Relaxed point defects in Al2AsSb (Pmc21)

Each is one defect in a periodic cell, named by the atoms that it adds and removes. Nearby atoms may have rearranged, and its site needn't be the most stable one. Unless it was free, the lattice is the bulk crystal's, which may come from another functional.

One As vacancy (Al24As11Sb12, charge -3), loosely relaxed in r2SCAN+rVV10:
47
Lattice="0 7.2197 -6.866 0 7.2197 6.866 12.4874 0 0" pbc="T T T"
Sb 6.245 5.978 -4.36
Sb 2.043 6.189 -4.371
Sb 10.441 6.182 -4.374
As 4.207 9.673 -4.36
As 8.29 9.679 -4.36
Al 6.251 8.55 -3.605
Al 1.942 8.869 -3.592
Al 10.552 8.862 -3.589
Al 0.001 4.781 -3.469
Al 4.076 4.77 -3.416
Al 8.411 4.762 -3.414
As -0.001 11.935 -1.085
As -0.001 4.875 -1.038
Sb 6.238 1.247 -0.945
Sb 2.011 1.256 -0.937
Sb 10.472 1.256 -0.932
As 4.153 4.794 -0.934
As 8.334 4.793 -0.931
Sb 2.086 8.442 -0.918
Sb 10.394 8.442 -0.917
Sb 6.239 8.48 -0.931
As 4.141 12.04 -0.942
As 8.341 12.038 -0.941
Al 6.242 5.924 -0.171
Al 1.98 13.118 -0.175
Al 6.241 13.134 -0.171
Al 10.503 13.116 -0.177
Al 2.071 5.924 -0.107
Al 10.416 5.923 -0.104
Al 4.127 2.512 0.029
Al 8.351 2.511 0.029
Al 4.127 9.769 0.029
Al 8.352 9.767 0.03
Al 12.484 9.779 0.049
Al 12.485 2.709 0.179
Sb 1.85 5.752 2.531
Sb 10.644 5.757 2.537
Sb 6.243 6.059 2.495
As 0.001 9.669 2.521
As 4.094 9.679 2.514
As 8.396 9.672 2.515
Al 0.006 3.334 2.719
Al 2.03 8.397 3.254
Al 10.462 8.396 3.259
Al 6.244 8.617 3.253
Al 4.125 4.747 3.415
Al 8.363 4.752 3.415

One As vacancy (Al24As11Sb12, charge +1), loosely relaxed in r2SCAN+rVV10:
47
Lattice="0 7.2197 -6.866 0 7.2197 6.866 12.4874 0 0" pbc="T T T"
Sb 2.02 6.001 -4.413
Sb 6.239 5.984 -4.401
Sb 10.467 6.043 -4.406
As 4.217 9.709 -4.414
As 8.294 9.704 -4.415
Al 2.183 8.544 -3.651
Al 10.392 8.626 -3.674
Al 6.251 8.508 -3.591
Al 4.138 4.722 -3.432
Al 8.353 4.738 -3.437
Al 12.477 4.677 -3.338
As 12.485 11.937 -1.059
Sb 6.24 1.231 -0.988
As 4.16 4.8 -0.966
As 8.332 4.801 -0.97
Sb 2.052 8.453 -0.992
Sb 10.426 8.455 -1.006
As 8.322 12.015 -0.953
Sb 10.432 1.229 -0.86
Sb 6.243 8.462 -0.939
As 4.172 12.009 -0.949
Sb 2.043 1.227 -0.848
As 0 4.735 -0.845
Al 2.083 5.909 -0.182
Al 6.246 5.918 -0.2
Al 10.403 5.916 -0.187
Al 2.062 13.082 -0.217
Al 6.247 13.143 -0.186
Al 10.427 13.089 -0.21
Al 4.179 2.537 -0.017
Al 8.302 2.54 -0.015
Al 4.141 9.748 0.006
Al 12.477 9.743 0.037
Al 8.342 9.754 -0.002
Al 12.478 2.517 0.3
Sb 2.032 5.92 2.487
Sb 10.431 5.949 2.475
Sb 6.239 6.051 2.457
As 0.001 9.663 2.502
As 4.101 9.654 2.489
As 8.389 9.668 2.48
Al 6.247 8.593 3.223
Al 12.449 4.403 3.296
Al 2.024 8.505 3.319
Al 10.458 8.521 3.312
Al 4.181 4.737 3.446
Al 8.294 4.737 3.44

One As vacancy (Al24As11Sb12, charge -1), relaxed in r2SCAN+rVV10:
47
Lattice="0 7.2197 -6.866 0 7.2197 6.866 12.4874 0 0" pbc="T T T"
As 4.187 9.676 -4.457
Sb 2.04 6.041 -4.435
Sb 6.241 5.981 -4.395
Sb 10.514 6.245 -4.278
As 8.288 9.702 -4.342
Al 1.858 8.754 -4.138
Al 6.225 8.532 -3.614
Al 4.112 4.709 -3.475
Al 10.558 9.004 -3.491
Al 8.41 4.831 -3.4
Al 0.008 4.708 -3.343
Sb 1.978 8.473 -1.227
Sb 2.216 1.124 -1.051
Sb 6.338 1.228 -0.987
As 4.15 4.8 -0.994
As 12.44 11.947 -0.975
As 4.177 11.968 -1.009
As 8.349 4.785 -0.92
Sb 10.394 8.403 -0.881
Sb 6.255 8.451 -0.947
As 8.347 12.02 -0.907
Sb 10.606 1.278 -0.761
As 0.029 4.629 -0.833
Al 2.039 5.938 -0.223
Al 6.246 5.905 -0.197
Al 2.076 13.041 -0.234
Al 6.238 13.122 -0.193
Al 4.24 2.52 -0.058
Al 10.443 5.858 -0.111
Al 4.082 9.691 -0.103
Al 10.443 13.145 -0.088
Al 8.406 2.519 0.05
Al 12.48 9.717 0.047
Al 8.347 9.748 0.067
Al 0.383 2.377 0.401
As 4.091 9.631 2.399
Sb 1.816 5.764 2.463
Sb 10.368 5.996 2.546
Sb 6.163 6.063 2.464
As 0.019 9.665 2.517
As 8.411 9.735 2.552
Al 2.04 8.392 3.19
Al 6.251 8.618 3.216
Al 12.117 4.156 3.442
Al 4.072 4.72 3.369
Al 10.474 8.547 3.388
Al 8.229 4.756 3.463

One As vacancy (Al24As11Sb12, charge -2, atomic moments summing to 0.4 μB), loosely relaxed in r2SCAN+rVV10:
47
Lattice="0 7.2197 -6.866 0 7.2197 6.866 12.4874 0 0" pbc="T T T"
Sb 6.244 5.984 -4.392
Sb 1.999 6.179 -4.405
As 4.164 9.683 -4.431
As 8.284 9.685 -4.356
Sb 10.488 6.21 -4.322
Al 1.745 8.989 -3.986
Al 6.213 8.546 -3.627
Al 10.578 8.957 -3.566
Al 4.07 4.782 -3.469
Al 0.01 4.733 -3.372
Al 8.41 4.798 -3.412
Sb 2.015 8.448 -1.133
Sb 2.133 1.168 -1.009
Sb 6.299 1.231 -0.983
As 4.149 4.796 -0.984
Sb 6.24 8.456 -0.953
As 12.462 11.914 -1.01
As 4.162 11.986 -0.985
As 0.026 4.666 -0.879
As 8.346 4.78 -0.93
Sb 10.396 8.394 -0.908
As 8.344 12.009 -0.929
Sb 10.555 1.255 -0.836
Al 2.051 5.93 -0.18
Al 6.243 5.907 -0.201
Al 2.045 13.069 -0.208
Al 6.24 13.118 -0.195
Al 10.448 5.857 -0.108
Al 4.083 9.707 -0.059
Al 10.458 13.121 -0.137
Al 4.194 2.516 -0.035
Al 8.386 2.505 0.033
Al 8.349 9.734 0.04
Al -0.001 9.705 0.057
Al 0.232 2.441 0.41
As 4.082 9.681 2.438
Sb 1.876 5.793 2.489
Sb 6.215 6.075 2.464
As 0.012 9.665 2.524
As 8.413 9.699 2.527
Sb 10.518 5.858 2.553
Al 2.047 8.414 3.215
Al 6.241 8.635 3.22
Al 10.475 8.464 3.334
Al 12.35 3.885 3.389
Al 4.122 4.735 3.38
Al 8.294 4.749 3.432

One Sb vacancy (Al24As12Sb11, charge +3), relaxed in r2SCAN+rVV10:
47
Lattice="0 7.2197 -6.866 0 7.2197 6.866 12.4874 0 0" pbc="T T T"
Sb 2.08 5.99 -4.377
Sb 6.267 6.007 -4.389
Sb 10.379 6.009 -4.388
As 0.031 9.628 -4.396
As 4.127 9.627 -4.404
As 8.319 9.685 -4.379
Al 2.079 8.523 -3.556
Al 6.262 8.536 -3.614
Al 10.38 8.537 -3.614
Al 4.205 4.709 -3.445
Al 8.325 4.696 -3.405
Al 12.442 4.707 -3.447
As 4.212 4.748 -0.957
As 12.45 4.748 -0.957
Sb 10.383 8.449 -0.962
Sb 6.265 8.453 -0.962
As 8.331 12.005 -0.961
Sb 2.079 1.192 -0.931
Sb 6.262 1.229 -0.927
Sb 10.391 1.23 -0.925
As 8.33 4.777 -0.946
Sb 2.082 8.485 -0.894
As 4.188 11.995 -0.9
As 12.473 11.996 -0.896
Al 2.088 5.893 -0.812
Al 6.274 5.925 -0.223
Al 10.388 5.923 -0.22
Al 2.087 13.093 -0.199
Al 6.289 13.145 -0.163
Al 10.372 13.147 -0.162
Al 4.176 2.496 -0.003
Al 8.325 2.54 0.032
Al 12.475 2.498 0.003
Al 4.208 9.717 0.016
Al 12.442 9.715 0.014
Al 8.325 9.758 0.019
Sb 10.435 6.05 2.436
Sb 6.214 6.052 2.432
As 4.207 9.644 2.472
As 12.443 9.642 2.469
As 8.327 9.668 2.483
Al 6.282 8.557 3.314
Al 10.371 8.555 3.315
Al 8.322 4.715 3.44
Al 2.081 9.009 3.402
Al 4.536 4.473 3.601
Al 12.117 4.475 3.605

One Sb vacancy (Al24As12Sb11, charge -3), loosely relaxed in r2SCAN+rVV10:
47
Lattice="0 7.2197 -6.866 0 7.2197 6.866 12.4874 0 0" pbc="T T T"
Sb 10.381 6.085 -4.405
As 8.353 9.671 -4.369
Sb 6.184 5.932 -4.35
Sb 2.049 5.966 -4.338
As 4.177 9.618 -4.325
Al 10.553 8.674 -3.651
Al 2.034 8.52 -3.6
Al 6.257 8.506 -3.585
Al 4.071 4.593 -3.36
Al 8.326 4.719 -3.407
Al 12.412 4.703 -3.437
As 0.057 12.018 -1.127
Sb 10.405 1.205 -0.983
As 12.393 4.728 -1.001
Sb 10.426 8.455 -0.979
As 8.345 12.008 -0.962
Sb 2.064 1.199 -0.942
Sb 6.218 1.207 -0.927
As 4.066 4.773 -0.879
As 8.289 4.787 -0.915
Sb 2.026 8.342 -0.905
Sb 6.22 8.424 -0.913
As 4.138 11.951 -0.894
Al 6.229 13.077 -0.164
Al 10.511 13.088 -0.212
Al 6.172 5.872 -0.127
Al 10.394 5.919 -0.128
Al 2.028 13.092 -0.128
Al 8.333 2.496 0.015
Al 8.33 9.735 -0.008
Al 0.014 9.841 -0.016
Al 0.001 2.488 0.064
Al 4.117 2.5 0.066
Al 1.888 5.804 0.086
Al 4.087 9.685 0.062
As 0.133 2.696 2.505
Sb 6.103 5.919 2.546
Sb 10.704 5.952 2.508
As 4.005 9.519 2.543
As 8.258 9.66 2.485
As 12.417 9.692 2.465
Al 1.477 5.662 2.65
Al 1.832 8.212 3.236
Al 10.365 8.497 3.186
Al 6.158 8.493 3.253
Al 8.411 4.765 3.396
Al 3.766 4.684 3.476

One Sb vacancy (Al24As12Sb11, charge +1), relaxed in r2SCAN+rVV10:
47
Lattice="0 7.2197 -6.866 0 7.2197 6.866 12.4874 0 0" pbc="T T T"
Sb 6.233 6.02 -4.399
Sb 10.412 6.019 -4.408
As 0.058 9.715 -4.362
As 4.106 9.713 -4.361
As 8.323 9.665 -4.372
Sb 2.082 5.957 -4.296
Al 2.082 8.517 -3.615
Al 6.213 8.586 -3.604
Al 10.435 8.584 -3.607
Al 4.207 4.668 -3.415
Al 8.323 4.726 -3.401
Al 12.439 4.673 -3.418
Sb 6.254 8.45 -0.951
Sb 10.403 8.446 -0.954
As 0.04 12.006 -0.973
As 4.127 12.005 -0.976
As 8.325 12.005 -0.953
Sb 2.079 1.143 -0.92
Sb 6.254 1.231 -0.941
Sb 10.4 1.228 -0.943
As 4.217 4.721 -0.935
As 12.437 4.723 -0.939
As 8.33 4.808 -0.911
Sb 2.084 8.464 -0.927
Al 2.086 5.87 -0.782
Al 6.235 13.126 -0.201
Al 10.418 13.123 -0.205
Al 6.251 5.934 -0.126
Al 10.406 5.935 -0.115
Al 2.085 13.047 -0.09
Al 0.008 2.468 0.042
Al 4.153 2.466 0.043
Al 8.328 2.536 0.03
Al 12.472 9.75 -0.017
Al 4.182 9.75 -0.016
Al 8.329 9.753 0.021
Sb 6.034 5.938 2.527
Sb 10.613 5.937 2.541
As 4.182 9.616 2.458
As 12.477 9.618 2.457
As 8.328 9.663 2.497
Al 6.265 8.487 3.263
Al 10.392 8.49 3.263
Al 8.318 4.715 3.437
Al 0.547 4.785 3.418
Al 3.607 4.787 3.413
Al 2.085 8.781 3.362

One Sb vacancy (Al24As12Sb11, charge -1), relaxed in r2SCAN+rVV10:
47
Lattice="0 7.2197 -6.866 0 7.2197 6.866 12.4874 0 0" pbc="T T T"
As 0.047 9.659 -4.458
As 4.12 9.664 -4.458
Sb 2.083 5.974 -4.373
Sb 6.204 5.964 -4.364
Sb 10.449 5.962 -4.366
As 8.325 9.657 -4.365
Al 2.086 8.498 -3.681
Al 6.207 8.544 -3.623
Al 10.448 8.54 -3.62
Al 8.327 4.696 -3.403
Al 0.069 4.688 -3.316
Al 4.096 4.684 -3.315
Sb 6.238 1.276 -0.966
Sb 10.405 1.271 -0.961
Sb 10.428 8.449 -0.952
Sb 6.222 8.453 -0.956
Sb 2.077 8.572 -1.03
As 0.017 12.036 -0.967
As 4.153 12.033 -0.971
As 8.328 4.823 -0.905
As 8.326 12.036 -0.938
As 0.126 4.869 -0.808
As 4.043 4.869 -0.81
Al 6.221 13.161 -0.185
Al 10.429 13.158 -0.187
Al 0.086 2.504 -0.076
Al 4.068 2.504 -0.077
Al 6.202 5.91 -0.118
Al 10.453 5.908 -0.113
Al 2.085 13.132 -0.145
Al 8.322 2.549 0.027
Al 8.324 9.746 -0.005
Al 4.166 9.806 0.013
Al 12.479 9.809 0.015
Al 2.086 6.272 0.267
Sb 5.995 5.914 2.545
As 0.042 9.634 2.485
As 4.128 9.629 2.485
As 8.327 9.632 2.482
Sb 10.661 5.915 2.552
Al 2.082 8.13 2.721
Al 6.219 8.488 3.218
Al 10.437 8.491 3.222
Al 8.324 4.732 3.436
Al 0.648 4.647 3.466
Al 3.516 4.649 3.46
Sb 2.079 8.332 5.621

One Sb vacancy (Al24As12Sb11, charge -2, atomic moments summing to 0.4 μB), loosely relaxed in r2SCAN+rVV10:
47
Lattice="0 7.2197 -6.866 0 7.2197 6.866 12.4874 0 0" pbc="T T T"
Sb 10.429 6.09 -4.414
As 8.357 9.668 -4.37
Sb 6.166 5.947 -4.337
Sb 2.05 5.983 -4.343
As 4.159 9.677 -4.332
Al 2.068 8.535 -3.588
Al 6.243 8.536 -3.58
Al 10.564 8.704 -3.64
Al 12.445 4.676 -3.451
Al 8.338 4.759 -3.41
Al 4.058 4.611 -3.336
As 0.052 12.003 -1.141
Sb 2.066 1.158 -0.952
Sb 10.393 1.202 -0.976
As 12.378 4.725 -1.022
Sb 10.425 8.46 -0.98
As 8.337 12.013 -0.951
Sb 6.222 1.216 -0.924
As 8.274 4.795 -0.916
Sb 2.036 8.333 -0.899
Sb 6.223 8.426 -0.913
As 4.134 11.957 -0.883
As 4.029 4.784 -0.849
Al 10.381 5.916 -0.156
Al 6.222 13.093 -0.155
Al 10.505 13.083 -0.221
Al 6.155 5.877 -0.124
Al 2.016 13.065 -0.12
Al -0.001 2.489 0.008
Al 8.329 2.508 0.015
Al 8.329 9.741 -0.003
Al 0.023 9.823 -0.03
Al 4.115 2.499 0.052
Al 1.836 5.807 0.113
Al 4.095 9.683 0.054
As 0.184 2.718 2.46
Sb 10.696 5.968 2.489
As 4.035 9.523 2.539
As 12.479 9.635 2.453
As 8.299 9.689 2.489
Sb 6.114 5.943 2.552
Al 1.231 5.382 2.666
Al 1.924 8.196 3.237
Al 10.393 8.514 3.202
Al 6.204 8.517 3.259
Al 8.409 4.747 3.42
Al 3.76 4.756 3.511

One Al vacancy (Al23As12Sb12, charge -3), relaxed in r2SCAN+rVV10:
47
Lattice="0 7.2197 -6.866 0 7.2197 6.866 12.4874 0 0" pbc="T T T"
Sb 2.073 5.98 -4.648
Sb 6.208 5.978 -4.402
Sb 10.431 5.979 -4.401
As 0.025 9.656 -4.389
As 4.134 9.654 -4.392
As 8.323 9.658 -4.382
Al 2.079 8.408 -3.603
Al 6.215 8.528 -3.63
Al 10.43 8.528 -3.63
Al 8.321 4.719 -3.439
Al 0.112 4.755 -3.423
Al 4.036 4.758 -3.428
As 8.325 4.758 -0.953
Sb 6.224 8.437 -0.955
Sb 10.416 8.434 -0.956
Sb 2.077 0.992 -0.862
Sb 6.207 1.21 -0.93
Sb 10.435 1.209 -0.928
As 4.162 4.792 -0.94
As 12.485 4.79 -0.933
Sb 2.076 8.478 -0.924
As 8.327 12.016 -0.944
As 0.103 12.087 -0.893
As 4.067 12.086 -0.897
Al 6.243 5.899 -0.179
Al 10.406 5.899 -0.175
Al 6.179 13.047 -0.23
Al 10.475 13.046 -0.228
Al 2.081 5.933 -0.142
Al 0.114 2.498 -0.026
Al 4.041 2.499 -0.029
Al 8.321 2.484 -0.004
Al 8.321 9.738 -0.013
Al 4.166 9.842 -0.012
Al 12.472 9.843 -0.012
Sb 2.076 5.99 2.525
Sb 6.217 5.993 2.483
Sb 10.423 5.995 2.487
As 0.007 9.681 2.487
As 4.151 9.682 2.486
As 8.324 9.656 2.48
Al 6.218 8.549 3.268
Al 10.428 8.55 3.271
Al 8.32 4.714 3.448
Al 2.079 8.553 3.375
Al 4.163 4.666 3.549
Al 12.48 4.667 3.553

One Al vacancy (Al23As12Sb12, charge -2, atomic moments summing to 0.5 μB), relaxed in r2SCAN+rVV10:
47
Lattice="0 7.2197 -6.866 0 7.2197 6.866 12.4874 0 0" pbc="T T T"
Sb 2.072 6.036 -4.657
Sb 6.22 5.977 -4.404
Sb 10.414 5.981 -4.402
As 0.009 9.658 -4.357
As 4.149 9.655 -4.359
As 8.321 9.659 -4.376
Al 2.078 8.439 -3.579
Al 6.227 8.521 -3.614
Al 10.417 8.525 -3.615
Al 0.1 4.771 -3.455
Al 4.042 4.773 -3.458
Al 8.318 4.712 -3.432
As 0.025 4.756 -0.959
As 4.136 4.753 -0.961
As 8.326 4.771 -0.951
Sb 2.077 1.103 -0.888
Sb 6.246 1.186 -0.941
Sb 10.399 1.187 -0.941
Sb 6.198 8.435 -0.944
Sb 10.446 8.441 -0.946
Sb 2.079 8.476 -0.911
As 8.328 11.985 -0.949
As 0.115 12.129 -0.895
As 4.055 12.124 -0.895
Al 6.225 5.883 -0.183
Al 10.428 5.888 -0.183
Al 6.198 13.03 -0.226
Al 10.457 13.032 -0.225
Al 2.082 5.917 -0.146
Al 0.015 2.475 0.03
Al 4.142 2.472 0.029
Al 8.322 2.502 0.008
Al 8.322 9.709 -0.014
Al 0.007 9.864 -0.006
Al 4.153 9.861 -0.007
Sb 2.076 5.939 2.513
Sb 6.217 5.997 2.476
Sb 10.418 5.999 2.477
As 0.015 9.685 2.493
As 4.144 9.686 2.492
As 8.324 9.658 2.475
Al 2.079 8.492 3.289
Al 6.223 8.552 3.258
Al 10.421 8.552 3.259
Al 8.318 4.714 3.444
Al 4.183 4.674 3.556
Al 12.456 4.678 3.556

One interstitial As atom (Al24As13Sb12, charge +1), relaxed in r2SCAN+rVV10:
49
Lattice="0 7.2197 -6.866 0 7.2197 6.866 12.4874 0 0" pbc="T T T"
Sb 2.08 6.003 -4.372
Sb 6.237 5.951 -4.388
Sb 10.411 5.956 -4.383
As 8.329 9.635 -4.382
As 0.027 9.671 -4.376
As 4.15 9.674 -4.377
Al 6.226 8.503 -3.758
Al 10.433 8.509 -3.758
Al 2.089 8.534 -3.592
Al 0.021 4.694 -3.394
Al 4.14 4.692 -3.399
Al 8.324 4.855 -3.224
Sb 6.004 8.27 -1.135
Sb 10.631 8.279 -1.134
Sb 2.082 1.139 -0.961
As 8.328 12.063 -1
Sb 6.203 1.187 -0.921
Sb 10.45 1.192 -0.914
As 0.047 4.693 -0.934
As 4.105 4.686 -0.939
Sb 2.071 8.416 -0.93
As 4.163 11.973 -0.937
As 12.485 11.978 -0.931
As 8.319 4.71 -0.807
Al 6.16 5.78 -0.16
Al 10.475 5.787 -0.16
Al 2.078 5.864 -0.159
Al 2.083 13.083 -0.157
Al 6.221 13.106 -0.17
Al 10.428 13.114 -0.165
Al 8.323 2.421 0.009
Al 0.053 2.459 0.031
Al 4.113 2.456 0.029
As 8.315 7.841 0.047
Al 0.004 9.764 0.081
Al 4.149 9.758 0.079
Al 8.343 10.137 0.422
Sb 2.082 5.981 2.489
Sb 6.227 6.029 2.493
Sb 10.423 6.025 2.493
As 0.011 9.653 2.524
As 4.165 9.651 2.522
As 8.337 9.828 2.804
Al 2.09 8.506 3.262
Al 6.245 8.559 3.307
Al 10.423 8.555 3.313
Al 8.325 4.691 3.38
Al 0.002 4.702 3.464
Al 4.161 4.705 3.463

One interstitial As atom (Al24As13Sb12, charge +3), loosely relaxed in r2SCAN+rVV10:
49
Lattice="0 7.2197 -6.866 0 7.2197 6.866 12.4874 0 0" pbc="T T T"
As 8.342 7.325 -5.905
As 8.358 9.588 -4.459
Sb 2.111 6.002 -4.397
Sb 6.229 6.017 -4.403
Sb 10.461 6.016 -4.407
As 0.075 9.672 -4.372
As 4.15 9.665 -4.371
Al 2.11 8.525 -3.574
Al 6.19 8.58 -3.564
Al 10.522 8.581 -3.571
Al 0.11 4.625 -3.378
Al 4.096 4.629 -3.375
Al 8.347 4.686 -3.433
Sb 2.092 1.228 -0.963
As 8.338 4.929 -0.996
As 0.11 11.951 -0.972
As 4.106 11.952 -0.976
Sb 6.238 1.232 -0.938
Sb 10.455 1.227 -0.934
As 4.191 4.784 -0.942
As 12.483 4.791 -0.943
Sb 2.103 8.42 -0.938
Sb 6.266 8.49 -0.931
Sb 10.429 8.493 -0.937
As 8.35 12.058 -0.895
Al 2.1 5.901 -0.187
Al 6.236 5.956 -0.187
Al 10.44 5.961 -0.19
Al 2.108 13.146 -0.178
Al 6.118 13.067 -0.221
Al 10.59 13.064 -0.224
Al 8.349 2.71 -0.088
Al 0.045 9.718 0.035
Al 4.16 9.72 0.031
Al 8.348 9.747 0.05
Al 4.139 2.546 0.058
Al 0.062 2.552 0.054
Sb 2.096 6.021 2.455
Sb 6.223 5.958 2.465
Sb 10.457 5.951 2.463
As 4.214 9.637 2.503
As 8.349 9.645 2.504
As 12.485 9.628 2.506
Al 6.292 8.493 3.225
Al 10.398 8.486 3.234
Al 2.103 8.534 3.258
Al 0.068 4.7 3.44
Al 4.129 4.698 3.436
Al 8.337 4.829 3.474

One interstitial As atom (Al24As13Sb12, charge -1), loosely relaxed in r2SCAN+rVV10:
49
Lattice="0 7.2197 -6.866 0 7.2197 6.866 12.4874 0 0" pbc="T T T"
As 12.285 8.381 -4.713
Sb 2.224 5.977 -4.351
Sb 6.308 6.025 -4.384
As 8.35 9.722 -4.399
Sb 10.317 5.88 -4.35
As 4.301 9.61 -4.337
Al 2.121 8.575 -3.641
Al 6.359 8.553 -3.609
Al 0.039 4.782 -3.456
Al 10.232 8.442 -3.539
Al 8.273 4.602 -3.386
Al 4.267 4.709 -3.377
Sb 2.103 1.285 -0.982
Sb 10.404 1.294 -1.018
As 12.48 4.811 -0.99
Sb 2.051 8.493 -0.992
Sb 6.246 8.463 -0.955
As 4.159 12.029 -0.966
Sb 6.221 1.255 -0.94
As 4.157 4.814 -0.901
As 8.308 4.81 -0.928
Sb 10.386 8.5 -0.91
As 8.329 12.04 -0.94
As 0 12.117 -0.872
Al 10.423 5.933 -0.211
Al 2.045 5.956 -0.16
Al 6.236 13.15 -0.182
Al 6.238 5.935 -0.148
Al 2.121 13.198 -0.14
Al 10.383 13.223 -0.141
Al 0.019 2.536 0.05
Al 8.327 2.539 -0.006
Al 0.006 9.815 -0.007
Al 4.152 9.771 -0.019
Al 8.295 9.782 0.03
Al 4.157 2.553 0.077
As 1.072 3.363 2.188
Sb 6.262 5.964 2.501
Sb 10.42 6.035 2.454
Sb 2.221 6.255 2.491
As 8.29 9.603 2.487
As 0.013 9.722 2.467
As 4.263 9.724 2.458
Al 10.412 8.57 3.213
Al 6.235 8.481 3.27
Al 2.162 8.738 3.257
Al 4.152 4.675 3.426
Al 8.366 4.732 3.463
Al 0.09 5.039 3.55

One interstitial As atom (Al24As13Sb12, charge -3), relaxed in r2SCAN+rVV10:
49
Lattice="0 7.2197 -6.866 0 7.2197 6.866 12.4874 0 0" pbc="T T T"
Sb 10.383 6.149 -4.469
Sb 2.164 5.942 -4.437
Sb 6.103 5.944 -4.442
As 4.135 9.734 -4.444
As 0.335 9.402 -4.212
As 7.943 9.422 -4.222
Al 10.386 8.784 -3.785
Al 2.347 8.404 -3.521
Al 5.935 8.414 -3.53
Al 4.135 4.533 -3.426
Al 8.28 4.886 -3.445
Al 12.477 4.874 -3.439
Sb 10.388 8.409 -1.064
As 8.316 11.977 -1.083
As 12.443 11.979 -1.087
Sb 1.947 1.253 -0.95
Sb 10.386 1.283 -0.98
As 4.137 4.73 -0.955
As 8.286 4.817 -0.97
As 12.473 4.805 -0.965
As 4.136 11.997 -0.968
Sb 6.334 1.261 -0.938
Sb 2.104 8.42 -0.89
Sb 6.176 8.426 -0.897
Al 2.023 13.13 -0.257
Al 6.25 13.134 -0.259
Al 10.38 13.135 -0.295
Al 2.063 5.872 -0.173
Al 6.21 5.883 -0.171
Al 4.135 2.43 -0.056
Al 8.345 9.749 -0.065
Al 12.425 9.753 -0.07
Al 10.38 5.862 0.031
Al 4.141 9.748 0.077
Al 8.416 2.611 0.246
Al 12.366 2.588 0.246
As 10.392 3.641 1.639
As 0.049 9.856 2.421
As 8.231 9.863 2.429
Sb 1.939 5.935 2.482
Sb 6.316 5.945 2.488
As 4.144 9.499 2.534
Sb 10.371 6.541 2.643
Al 8.519 4.576 3.244
Al 12.228 4.56 3.236
Al 1.97 8.489 3.257
Al 6.313 8.497 3.264
Al 10.384 8.997 3.28
Al 4.13 4.748 3.411

One interstitial As atom (Al24As13Sb12, charge +2, atomic moments summing to 0.5 μB), loosely relaxed in r2SCAN+rVV10:
49
Lattice="0 7.2197 -6.866 0 7.2197 6.866 12.4874 0 0" pbc="T T T"
As 8.328 7.32 -6.183
Sb 2.111 6.018 -4.383
Sb 10.44 6.048 -4.402
Sb 6.257 6.05 -4.405
As 0.049 9.68 -4.346
As 4.169 9.676 -4.346
As 8.353 9.76 -4.341
Al 2.107 8.542 -3.57
Al 6.26 8.608 -3.586
Al 10.447 8.607 -3.589
Al 0.064 4.683 -3.401
Al 4.144 4.683 -3.402
Al 8.349 4.721 -3.431
Sb 2.089 1.214 -0.956
Sb 6.234 1.213 -0.955
Sb 10.451 1.211 -0.953
As 8.342 4.874 -0.978
Sb 10.452 8.443 -0.95
As 8.347 11.91 -0.953
As 0.08 11.957 -0.955
As 4.123 11.95 -0.959
As 0 4.762 -0.942
As 4.191 4.759 -0.949
Sb 2.097 8.412 -0.926
Sb 6.242 8.438 -0.948
Al 2.101 5.882 -0.177
Al 6.237 5.919 -0.174
Al 10.445 5.926 -0.173
Al 6.199 13.006 -0.227
Al 10.494 13.014 -0.223
Al 2.103 13.128 -0.164
Al 8.347 2.688 0.049
Al 0.033 9.714 0.04
Al 4.169 9.708 0.035
Al 8.347 9.655 0.026
Al 0.058 2.535 0.08
Al 4.135 2.533 0.083
Sb 2.101 6.02 2.471
Sb 6.243 6.003 2.478
Sb 10.451 6.005 2.479
As 0.015 9.663 2.514
As 4.209 9.665 2.511
As 8.353 9.679 2.489
Al 6.299 8.528 3.208
Al 10.406 8.528 3.216
Al 2.107 8.545 3.257
Al 0.047 4.72 3.45
Al 4.158 4.72 3.446
Al 8.348 4.807 3.456

One interstitial As atom (Al24As13Sb12, charge -2, atomic moments summing to 0.5 μB), relaxed in r2SCAN+rVV10:
49
Lattice="0 7.2197 -6.866 0 7.2197 6.866 12.4874 0 0" pbc="T T T"
Sb 10.382 6.136 -4.452
Sb 2.161 5.916 -4.444
Sb 6.114 5.913 -4.44
As 4.136 9.707 -4.432
As 0.302 9.406 -4.25
As 7.978 9.417 -4.255
Al 10.385 8.766 -3.731
Al 12.476 4.847 -3.453
Al 8.289 4.854 -3.452
Al 2.32 8.378 -3.54
Al 5.96 8.381 -3.547
Al 4.136 4.522 -3.424
As 8.316 11.994 -1.061
As 12.446 11.991 -1.064
As 4.135 4.738 -0.957
As 8.282 4.848 -0.979
As 12.478 4.838 -0.981
Sb 10.381 8.447 -1.037
As 4.138 12.006 -0.971
Sb 1.957 1.259 -0.948
Sb 6.319 1.266 -0.939
Sb 10.383 1.301 -0.948
Sb 2.096 8.433 -0.904
Sb 6.176 8.44 -0.912
Al 2.032 13.137 -0.254
Al 6.243 13.141 -0.251
Al 10.382 13.143 -0.268
Al 2.073 5.89 -0.179
Al 6.2 5.9 -0.181
Al 8.323 9.762 -0.053
Al 12.438 9.763 -0.055
Al 4.134 2.447 -0.043
Al 10.381 5.913 -0.042
Al 4.137 9.756 0.063
Al 8.377 2.647 0.203
Al 12.397 2.635 0.201
As 10.388 3.74 1.638
As 0.038 9.812 2.432
As 8.242 9.818 2.437
Sb 1.964 5.933 2.476
Sb 6.299 5.942 2.478
As 4.142 9.497 2.519
Sb 10.378 6.441 2.657
Al 8.448 4.561 3.285
Al 12.303 4.55 3.277
Al 1.987 8.479 3.262
Al 6.297 8.487 3.267
Al 10.383 8.96 3.298
Al 4.135 4.726 3.416
